Relaxed crystal structures

BaThTe4 (C2/m), relaxed in r2SCAN+rVV10:
{"group": "C2/m", "cell": {"a": 16.142, "b": 6.482, "c": 10.417, "beta": 128.94}, "sites": [["Ba", "4i", 0.0983, 0, 0.3035], ["Th", "4i", 0.3584, 0, 0.2199], ["Te", "4i", 0.1014, 0, 0.6523], ["Te", "4i", 0.3872, 0, 0.5552], ["Te", "8j", 0.1417, 0.2505, 0.0458]]}

AgAuTe4 (P2/c), relaxed in r2SCAN+rVV10:
{"group": "P2/c", "cell": {"a": 8.928, "b": 4.51, "c": 10.204, "beta": 124.06}, "sites": [["Ag", "2e", 0, 0.0196, 0.25], ["Au", "2b", 0.5, 0.5, 0], ["Te", "4g", 0.2036, 0.4686, 0.2046], ["Te", "4g", 0.3071, 0.0992, 0.0453]]}

Ni3Te2 (P21/m), relaxed in r2SCAN+rVV10:
{"group": "P2_1/m", "cell": {"a": 6.051, "b": 3.758, "c": 7.468, "beta": 91.26}, "sites": [["Ni", "2e", 0.0091, 0.25, 0.3722], ["Ni", "2e", 0.2904, 0.25, 0.6357], ["Ni", "2e", 0.9917, 0.25, 0.8749], ["Te", "2e", 0.7126, 0.25, 0.6178], ["Te", "2e", 0.7215, 0.25, 0.1199]]}

Rh3Te2 (Cmcm), relaxed in r2SCAN+rVV10:
{"group": "Cmcm", "cell": {"a": 3.694, "b": 12.468, "c": 7.741}, "sites": [["Rh", "4c", 0, 0.4638, 0.25], ["Rh", "8f", 0, 0.339, 0.56], ["Te", "4a", 0, 0, 0], ["Te", "4c", 0, 0.2535, 0.25]]}
